Relaxed surfaces of LaMoO3 (Pnma)

Miller indices refer to the conventional cell with roughly a = 5.8 Å, b = 8.1 Å, c = 5.7 Å. A slab's termination, or an adsorbate's site, needn't be the most stable one. Unless it was free, the lattice is the bulk crystal's, which may come from another functional.

A (121) slab (12 La, 12 Mo and 36 O atoms), relaxed in RPBE:
60
Lattice="8.1927 0 0 -0.3961 11.5287 0 0 0 23.9163" pbc="T T F"
O 1.536 11.154 8.041
O 5.96 3.302 8.11
O 1.844 5.24 8.101
O 6.138 9.072 8.149
O 4.005 7.132 8.696
La 8.011 4.369 8.924
La 4.033 4.468 8.9
O 4.29 0.889 9.131
Mo 2.226 1.211 9.104
Mo 6.264 1.578 9.137
O 0.181 1.926 9.127
Mo 2.021 6.999 9.095
Mo 6.012 7.328 9.139
La -0.059 9.901 9.169
La 4.118 9.973 9.201
O -0.111 7.155 9.277
O 2.116 8.933 10.143
O 6.384 11.268 10.246
O 2.784 3.026 10.349
O 5.791 5.471 10.297
O 2.379 6.051 10.85
O 5.406 8.413 10.755
O 1.988 0.314 10.917
O 6.006 2.418 10.96
O 0.104 4.246 11.333
La 0.035 1.597 11.692
La 3.995 1.507 11.921
O -0.105 9.488 11.932
Mo 2.147 4.268 11.958
Mo 6.244 4.268 11.958
La 0.3 7.029 11.996
Mo 1.949 10.033 11.958
Mo 6.046 10.033 11.958
O 4.004 10.577 11.984
La 4.259 6.94 12.225
O 4.19 4.29 12.583
O 6.481 6.119 12.957
O 2.306 8.223 12.999
O 1.915 2.485 13.066
O 7.081 0.124 13.162
O 6.696 3.066 13.62
O 1.511 5.511 13.567
O 5.707 8.797 13.671
O 1.782 11.132 13.773
O 4.405 1.381 14.64
La -0.22 10.093 14.715
La 3.957 10.164 14.748
Mo 6.475 1.208 14.777
Mo 2.273 1.538 14.821
O 4.114 6.611 14.789
Mo 6.223 6.959 14.779
Mo 2.069 7.325 14.812
O 0.005 7.647 14.786
La 0.261 4.068 15.016
La 4.476 4.168 14.992
O 0.289 1.404 15.22
O 2.45 3.297 15.815
O 6.527 5.234 15.807
O 5.954 10.993 15.767
O 2.362 8.911 15.875

A (121) slab with N added as an adsorbate (12 La, 12 Mo, 1 N and 36 O atoms, net moment 1 μB), relaxed in RPBE with the first 33 atoms held:
61
Lattice="8.1927 0 0 -0.3961 11.5287 0 0 0 23.9163" pbc="T T F"
O 1.536 11.154 6.791
O 5.96 3.302 6.86
O 1.844 5.24 6.851
O 6.138 9.072 6.899
O 4.005 7.132 7.446
La 8.011 4.369 7.674
La 4.033 4.468 7.65
Mo 2.021 6.999 7.845
O 4.29 0.889 7.881
Mo 2.226 1.211 7.854
Mo 6.264 1.578 7.887
O 0.181 1.926 7.877
Mo 6.012 7.328 7.889
La -0.059 9.901 7.919
O -0.111 7.155 8.027
La 4.118 9.973 7.951
O 2.116 8.933 8.893
O 5.791 5.471 9.047
O 6.384 11.268 8.996
O 2.784 3.026 9.099
O 5.406 8.413 9.505
O 2.379 6.051 9.6
O 1.988 0.314 9.667
O 6.006 2.418 9.71
O 0.104 4.246 10.083
La 0.035 1.597 10.442
La 3.995 1.507 10.671
Mo 2.147 4.268 10.708
Mo 6.244 4.268 10.708
O -0.105 9.488 10.682
Mo 1.949 10.033 10.708
Mo 6.046 10.033 10.708
O 4.004 10.577 10.734
La 0.311 7.031 10.741
La 4.258 6.915 10.952
O 4.199 4.293 11.335
O 6.475 6.149 11.713
O 1.952 2.467 11.784
O 2.315 8.234 11.762
O 7.038 0.12 11.852
O 1.518 5.533 12.339
O 5.741 8.861 12.43
O 6.725 3.144 12.466
O 1.761 11.125 12.539
O 4.428 1.351 13.153
La 7.84 10.239 13.374
La 4.028 10.321 13.416
O 4.092 6.611 13.478
Mo 6.286 7.048 13.52
O 0.099 7.655 13.526
Mo 2.254 1.557 13.55
Mo 2.126 7.371 13.6
Mo 6.444 1.526 13.887
La 0.249 4.135 13.914
La 4.527 4.171 13.855
O 0.294 1.44 13.999
O 2.441 3.297 14.543
O 5.926 11.099 14.486
O 6.569 5.465 14.603
O 2.534 8.743 14.699
N 6.076 2.562 15.19

A (121) slab with N added as an adsorbate (12 La, 12 Mo, 1 N and 36 O atoms, net moment 1 μB), relaxed in RPBE with the first 33 atoms held:
61
Lattice="8.1927 0 0 -0.3961 11.5287 0 0 0 23.9163" pbc="T T F"
O 1.536 11.154 6.791
O 5.96 3.302 6.86
O 1.844 5.24 6.851
O 6.138 9.072 6.899
O 4.005 7.132 7.446
La 8.011 4.369 7.674
La 4.033 4.468 7.65
Mo 2.021 6.999 7.845
O 4.29 0.889 7.881
Mo 2.226 1.211 7.854
Mo 6.264 1.578 7.887
O 0.181 1.926 7.877
Mo 6.012 7.328 7.889
La -0.059 9.901 7.919
O -0.111 7.155 8.027
La 4.118 9.973 7.951
O 2.116 8.933 8.893
O 5.791 5.471 9.047
O 6.384 11.268 8.996
O 2.784 3.026 9.099
O 5.406 8.413 9.505
O 2.379 6.051 9.6
O 1.988 0.314 9.667
O 6.006 2.418 9.71
O 0.104 4.246 10.083
La 0.035 1.597 10.442
La 3.995 1.507 10.671
Mo 2.147 4.268 10.708
Mo 6.244 4.268 10.708
O -0.105 9.488 10.682
Mo 1.949 10.033 10.708
Mo 6.046 10.033 10.708
O 4.004 10.577 10.734
La 0.225 7.022 10.769
La 4.294 6.902 10.954
O 4.187 4.285 11.324
O 6.471 6.086 11.672
O 1.927 2.462 11.797
O 2.322 8.235 11.784
O 7.067 0.131 11.923
O 6.713 3.078 12.341
O 1.558 5.542 12.327
O 5.723 8.847 12.464
O 1.768 11.01 12.657
O 4.367 1.433 13.325
O 0.056 7.637 13.411
Mo 6.437 1.282 13.503
O 4.068 6.61 13.475
La 7.832 10.127 13.532
Mo 2.226 1.551 13.573
Mo 2.063 7.339 13.588
La 3.987 10.142 13.57
La 4.477 4.183 13.725
La 0.216 4.137 13.762
Mo 6.151 7.216 13.868
O 0.256 1.417 13.977
O 2.412 3.317 14.528
O 6.486 5.28 14.491
O 5.837 11.138 14.533
O 2.399 8.646 14.785
N 5.985 8.21 15.212

A (121) slab with N added as an adsorbate (12 La, 12 Mo, 1 N and 36 O atoms, net moment 3 μB), relaxed in RPBE with the first 33 atoms held:
61
Lattice="8.1927 0 0 -0.3961 11.5287 0 0 0 23.9163" pbc="T T F"
O 1.536 11.154 6.791
O 5.96 3.302 6.86
O 1.844 5.24 6.851
O 6.138 9.072 6.899
O 4.005 7.132 7.446
La 8.011 4.369 7.674
La 4.033 4.468 7.65
Mo 2.021 6.999 7.845
O 4.29 0.889 7.881
Mo 2.226 1.211 7.854
Mo 6.264 1.578 7.887
O 0.181 1.926 7.877
Mo 6.012 7.328 7.889
La -0.059 9.901 7.919
O -0.111 7.155 8.027
La 4.118 9.973 7.951
O 2.116 8.933 8.893
O 5.791 5.471 9.047
O 6.384 11.268 8.996
O 2.784 3.026 9.099
O 5.406 8.413 9.505
O 2.379 6.051 9.6
O 1.988 0.314 9.667
O 6.006 2.418 9.71
O 0.104 4.246 10.083
La 0.035 1.597 10.442
La 3.995 1.507 10.671
Mo 2.147 4.268 10.708
Mo 6.244 4.268 10.708
O -0.105 9.488 10.682
Mo 1.949 10.033 10.708
Mo 6.046 10.033 10.708
O 4.004 10.577 10.734
La 0.352 7.066 10.815
La 4.215 6.96 10.962
O 4.19 4.276 11.324
O 6.457 6.123 11.7
O 2.38 8.274 11.728
O 1.936 2.459 11.808
O 7.091 0.122 11.903
O 6.694 3.068 12.38
O 1.555 5.493 12.397
O 5.745 8.779 12.422
O 1.735 11.076 12.53
O 4.38 1.336 13.308
O 0.04 7.607 13.387
La -0.284 10.072 13.437
La 3.91 10.081 13.414
Mo 6.449 1.196 13.513
O 4.033 6.548 13.514
Mo 6.223 6.917 13.521
Mo 2.24 1.471 13.56
La 4.463 4.099 13.734
Mo 2.003 7.028 13.88
O 0.266 1.361 13.997
La 0.31 4.043 13.976
O 5.882 10.97 14.463
O 2.497 3.132 14.601
O 6.455 5.229 14.55
O 2.369 8.729 14.591
N 1.588 5.995 15.163

A (121) slab with O added as an adsorbate (12 La, 12 Mo and 37 O atoms, net moment 2 μB), relaxed in RPBE with the first 33 atoms held:
61
Lattice="8.1927 0 0 -0.3961 11.5287 0 0 0 23.9163" pbc="T T F"
O 1.536 11.154 6.791
O 5.96 3.302 6.86
O 1.844 5.24 6.851
O 6.138 9.072 6.899
O 4.005 7.132 7.446
La 8.011 4.369 7.674
La 4.033 4.468 7.65
Mo 2.021 6.999 7.845
O 4.29 0.889 7.881
Mo 2.226 1.211 7.854
Mo 6.264 1.578 7.887
O 0.181 1.926 7.877
Mo 6.012 7.328 7.889
La -0.059 9.901 7.919
O -0.111 7.155 8.027
La 4.118 9.973 7.951
O 2.116 8.933 8.893
O 5.791 5.471 9.047
O 6.384 11.268 8.996
O 2.784 3.026 9.099
O 5.406 8.413 9.505
O 2.379 6.051 9.6
O 1.988 0.314 9.667
O 6.006 2.418 9.71
O 0.104 4.246 10.083
La 0.035 1.597 10.442
La 3.995 1.507 10.671
Mo 2.147 4.268 10.708
Mo 6.244 4.268 10.708
O -0.105 9.488 10.682
Mo 1.949 10.033 10.708
Mo 6.046 10.033 10.708
O 4.004 10.577 10.734
La 0.309 7.021 10.755
La 4.264 6.913 10.972
O 4.2 4.282 11.362
O 6.484 6.126 11.711
O 2.322 8.223 11.74
O 1.93 2.473 11.797
O 6.954 0.173 11.922
O 1.505 5.508 12.328
O 6.764 3.08 12.41
O 5.73 8.837 12.417
O 1.754 11.157 12.49
O 4.423 1.3 13.196
La -0.245 10.087 13.372
La 3.975 10.232 13.431
Mo 2.269 1.53 13.546
O 4.143 6.624 13.547
Mo 6.246 7.018 13.519
O 0.044 7.688 13.491
Mo 2.118 7.341 13.561
Mo 6.516 1.369 13.738
La 0.277 4.139 13.85
La 4.55 4.165 13.847
O 0.293 1.411 13.971
O 2.471 3.263 14.543
O 6.004 11.093 14.465
O 6.593 5.388 14.574
O 2.452 8.915 14.596
O 6.104 2.528 15.022

A (121) slab with O added as an adsorbate (12 La, 12 Mo and 37 O atoms, net moment 2 μB), relaxed in RPBE with the first 33 atoms held:
61
Lattice="8.1927 0 0 -0.3961 11.5287 0 0 0 23.9163" pbc="T T F"
O 1.536 11.154 6.791
O 5.96 3.302 6.86
O 1.844 5.24 6.851
O 6.138 9.072 6.899
O 4.005 7.132 7.446
La 8.011 4.369 7.674
La 4.033 4.468 7.65
Mo 2.021 6.999 7.845
O 4.29 0.889 7.881
Mo 2.226 1.211 7.854
Mo 6.264 1.578 7.887
O 0.181 1.926 7.877
Mo 6.012 7.328 7.889
La -0.059 9.901 7.919
O -0.111 7.155 8.027
La 4.118 9.973 7.951
O 2.116 8.933 8.893
O 5.791 5.471 9.047
O 6.384 11.268 8.996
O 2.784 3.026 9.099
O 5.406 8.413 9.505
O 2.379 6.051 9.6
O 1.988 0.314 9.667
O 6.006 2.418 9.71
O 0.104 4.246 10.083
La 0.035 1.597 10.442
La 3.995 1.507 10.671
Mo 2.147 4.268 10.708
Mo 6.244 4.268 10.708
O -0.105 9.488 10.682
Mo 1.949 10.033 10.708
Mo 6.046 10.033 10.708
O 4.004 10.577 10.734
La 0.217 7.016 10.76
La 4.267 6.918 10.957
O 4.188 4.259 11.319
O 6.431 6.108 11.741
O 2.284 8.211 11.732
O 1.883 2.499 11.828
O 7.084 0.125 11.925
O 1.516 5.527 12.319
O 6.719 3.073 12.361
O 5.696 8.794 12.428
O 1.829 11.151 12.518
O 4.427 1.387 13.381
Mo 6.51 1.233 13.545
O 4.11 6.586 13.453
Mo 2.021 7.35 13.53
O -0.065 7.664 13.478
Mo 2.328 1.557 13.563
La 4.001 10.139 13.585
La -0.121 10.168 13.551
La 0.302 4.058 13.732
La 4.54 4.18 13.702
Mo 6.169 7.182 13.762
O 0.33 1.398 13.98
O 6.576 5.369 14.442
O 2.509 3.323 14.532
O 2.187 9.005 14.551
O 5.959 11.103 14.56
O 5.779 8.146 15.135

A (121) slab (12 La, 12 Mo and 36 O atoms, net moment 2 μB), relaxed in RPBE with the first 33 atoms held:
60
Lattice="8.1927 0 0 -0.3961 11.5287 0 0 0 23.9163" pbc="T T F"
O 1.536 11.154 6.791
O 5.96 3.302 6.86
O 1.844 5.24 6.851
O 6.138 9.072 6.899
O 4.005 7.132 7.446
La 8.011 4.369 7.674
La 4.033 4.468 7.65
Mo 2.021 6.999 7.845
O 4.29 0.889 7.881
Mo 2.226 1.211 7.854
Mo 6.264 1.578 7.887
O 0.181 1.926 7.877
Mo 6.012 7.328 7.889
La -0.059 9.901 7.919
O -0.111 7.155 8.027
La 4.118 9.973 7.951
O 2.116 8.933 8.893
O 5.791 5.471 9.047
O 6.384 11.268 8.996
O 2.784 3.026 9.099
O 5.406 8.413 9.505
O 2.379 6.051 9.6
O 1.988 0.314 9.667
O 6.006 2.418 9.71
O 0.104 4.246 10.083
La 0.035 1.597 10.442
La 3.995 1.507 10.671
Mo 2.147 4.268 10.708
Mo 6.244 4.268 10.708
O -0.105 9.488 10.682
Mo 1.949 10.033 10.708
Mo 6.046 10.033 10.708
O 4.004 10.577 10.734
La 0.309 7.037 10.724
La 4.259 6.924 10.955
O 4.195 4.288 11.32
O 6.483 6.145 11.706
O 1.938 2.477 11.796
O 2.299 8.229 11.764
O 7.061 0.096 11.874
O 1.535 5.539 12.323
O 6.726 3.155 12.407
O 5.738 8.822 12.437
O 1.746 11.095 12.567
O 4.386 1.412 13.179
La 7.835 10.169 13.414
La 4.034 10.314 13.442
O 4.093 6.564 13.473
Mo 6.265 6.979 13.532
Mo 6.491 1.42 13.609
Mo 2.237 1.551 13.564
Mo 2.132 7.342 13.597
O 0.094 7.611 13.556
La 4.528 4.084 13.76
La 0.291 4.124 13.86
O 0.298 1.488 14.016
O 5.929 11.036 14.488
O 2.463 3.312 14.556
O 6.531 5.33 14.594
O 2.558 8.708 14.701
